ZrPd2 (Fddd)

ZrPd2 was built from ScPd2 (Fddd; itself a constructed crystal) by replacing Sc by Zr.

The geometry is from r2SCAN (our DFT code, 500 eV cutoff) under symmetry constraints. Values from PBEsol (our DFT code) follow a separate relaxation.

Computing times, on virtual CPUs of a shared AMD EPYC server
Method | k-points | One run
r2SCAN (our DFT code) | 9×9×9 | 77 s on 1 CPU
PBEsol (our DFT code) | 9×9×9 | 44 s on 1 CPU
r2SCAN+rVV10 (VASP) | 9×9×9 | not given
HSE06 (our DFT code) | 7×7×7 | 74 s on 6 CPUs
HSE12 (our DFT code) | 7×7×7 | 80 s on 6 CPUs
One run is the wall time to compute the 6-atom cell from scratch, at fixed geometry with those k-points, plus any analysis of its bands, orbitals and charges, which differs between methods.

The plasma energy is the unscreened one, from the bands' slopes on the Fermi surface, which was sampled on a fine grid of its own, and not on the k-mesh. It is not the plasmon's energy, which is shifted by transitions between bands. Among metals that have been measured, Drude fits to optical data mostly come within 10% of such values for simple and noble metals. They are up to about 40% lower for transition metals and their compounds, and lower still for strongly correlated ones. The mean over directions is a root mean square. The resistivity is only the part that phonons cause in a perfect, ordered crystal, by the Boltzmann equation with harmonic phonons and no thermal expansion. In tests, half of 74 compounds measured 1.1 to 2 times r2SCAN's value, or 1.2 to 2.1 times PBEsol's, in part from their defects. A quarter measured more, carbides often several times as much, and a few about a third less than was computed. The mean over directions is the inverse of the mean conductivity, and is near a polycrystal's value.

The crystal is orthorhombic (Fddd). Its primitive cell in JSON:
{"lattice_angstrom": [[0.0, 4.2777, 4.7595], [2.5101, 0.0, 4.7595], [2.5101, 4.2777, 0.0]], "species": ["Zr", "Zr", "Pd", "Pd", "Pd", "Pd"], "fractional": [[0.75, 0.75, 0.75], [0.5, 0.5, 0.5], [0.0834, 0.4166, 0.0834], [0.1666, 0.8334, 0.1666], [0.4166, 0.0834, 0.4166], [0.8334, 0.1666, 0.8334]]}

Method | Formation energy (eV/atom) | Volume per atom (Å³) | Resistivity from phonons at 300 K (mean over directions), in μΩ cm | Drude plasma energy (mean over directions), in eV
r2SCAN | −0.794 | 17.03 | 23.3 | 2.81
PBEsol | −0.780 | 16.64 | 26.2 | 2.75

It has no band gap in r2SCAN. It has none in HSE06 or HSE12 either.

At 0 K, r2SCAN finds no imaginary vibration in a supercell of 162 atoms.